Relaxed structures: In0.0625Ga0.9375As0.5Sb0.5/AlAs on In0.125Al0.875As(001)

Each layer is strained to the substrate's lattice, and an alloy is one quasirandom cell.

Bulk In0.0625Ga0.9375As0.5Sb0.5, strained in its (001) plane (8 As, 15 Ga, 1 In and 8 Sb atoms), relaxed in r2SCAN+rVV10:
32
Lattice="8.0865 0 0 0 8.0865 0 0 0 12.1387" pbc="T T T"
Ga 4.052 4.049 0.541
Ga 0.002 3.919 0.632
Ga 4.114 0.006 0.661
In 7.98 0.102 0.78
Sb 2.057 3.983 2.212
Sb 6.04 4.022 2.213
Sb 2.128 0.017 2.335
As 5.917 0.053 2.304
Ga 6.044 6.168 3.697
Ga 5.952 1.953 3.817
Ga 2.02 6.009 3.82
Ga 2.154 2.035 3.941
As 4.095 1.988 5.394
Sb 8.059 1.995 5.368
Sb 4.076 6.068 5.37
Sb 8.038 6.102 5.366
Ga 4.153 3.934 6.827
Ga 4.049 0.08 6.929
Ga 7.961 4.047 6.94
Ga 0.007 0.008 7.041
As 2.065 0.05 8.4
As 6.033 0.026 8.392
Sb 2.062 4.032 8.359
As 6.007 4.012 8.387
Ga 6.04 2.022 9.837
Ga 5.962 6.061 9.751
Ga 2.153 6.17 9.834
Ga 2.045 1.959 9.93
As 8.058 2.053 11.233
As 4.073 1.991 11.329
Sb 8.076 6.018 11.257
As 4.085 6.107 11.322

A superlattice of the two layers (24 Al, 34 As, 22 Ga, 2 In and 14 Sb atoms), relaxed in r2SCAN:
96
Lattice="8.0865 0 0 0 8.0865 0 0 0 35.0705" pbc="T T T"
Ga 4.097 0.001 0.743
Ga 4.051 4.048 0.662
Ga 8.084 4.007 0.682
In 8.015 0.025 0.767
As 5.953 0.039 2.314
Sb 2.036 4.004 2.281
Sb 6.056 4.036 2.283
Sb 2.113 0.011 2.395
Ga 6.044 6.183 3.746
Ga 5.976 1.937 3.836
Ga 2.022 6.016 3.885
Ga 2.13 2.041 3.977
As 4.097 1.989 5.395
Sb 8.054 1.993 5.412
Sb 4.08 6.075 5.412
Sb 8.034 6.106 5.408
Ga 4.153 3.928 6.841
Ga 4.048 0.094 6.944
Ga 7.956 4.049 6.967
Ga 0.005 0.008 7.072
As 6.029 0.03 8.403
As 2.065 0.052 8.41
Sb 2.062 4.03 8.371
As 6.001 4.011 8.4
Ga 6.037 2.023 9.839
Ga 5.958 6.063 9.75
Ga 2.15 6.174 9.838
Ga 2.043 1.954 9.934
As 8.053 2.046 11.225
As 4.073 1.988 11.318
Sb 8.07 6.021 11.256
As 4.085 6.11 11.313
Ga 4.045 4.048 12.65
Ga 4.122 0.006 12.784
Ga 0 3.912 12.751
In 7.96 0.106 12.919
Sb 2.059 3.981 14.312
Sb 6.028 4.01 14.308
Sb 2.131 0.026 14.432
As 5.903 0.05 14.455
Ga 6.03 6.132 15.806
Ga 5.925 1.976 15.944
Ga 2.022 6.015 15.893
Ga 2.169 2.037 16.034
Sb 8.068 2.011 17.429
Sb 8.048 6.076 17.429
As 4.072 2.024 17.539
Sb 4.054 6.043 17.465
Al 4.043 0.07 18.998
Al 4.064 3.957 19.018
Al 0 0.005 19.073
Al 8.059 4.038 19.052
As 2.041 0.013 20.428
As 6.045 0.01 20.431
As 2.029 4.029 20.406
As 6.052 4.026 20.452
Al 2.02 2.026 21.829
Al 6.065 2.013 21.845
Al 2.039 6.059 21.801
Al 6.049 6.066 21.817
As 0.003 2.02 23.222
As 4.039 2.022 23.226
As 0.005 6.064 23.186
As 4.04 6.063 23.221
Al 4.044 4.044 24.614
Al 0.002 4.05 24.599
Al 0.004 8.078 24.596
Al 4.041 8.085 24.611
As 2.019 4.045 25.998
As 6.071 4.046 25.997
As 2.017 8.084 25.995
As 6.072 8.085 25.993
Al 2.019 2.019 27.386
Al 6.072 2.021 27.387
Al 2.019 6.067 27.388
Al 6.072 6.067 27.389
As 0.005 2.023 28.787
As 4.044 2.015 28.772
As 0.004 6.064 28.787
As 4.044 6.072 28.767
Al 4.04 4.048 30.145
Al 0.005 0 30.179
Al 0.009 4.044 30.184
Al 4.047 8.082 30.173
As 6.047 4.047 31.538
As 2.046 4.049 31.568
As 2.028 8.083 31.572
As 6.068 8.081 31.569
Al 6.048 2.035 32.932
Al 2.049 2.022 32.955
Al 6.064 6.049 32.952
Al 2.036 6.067 32.974
As 8.081 2.089 34.269
As 8.084 5.989 34.325
As 4.06 2.005 34.368
As 4.062 6.086 34.37
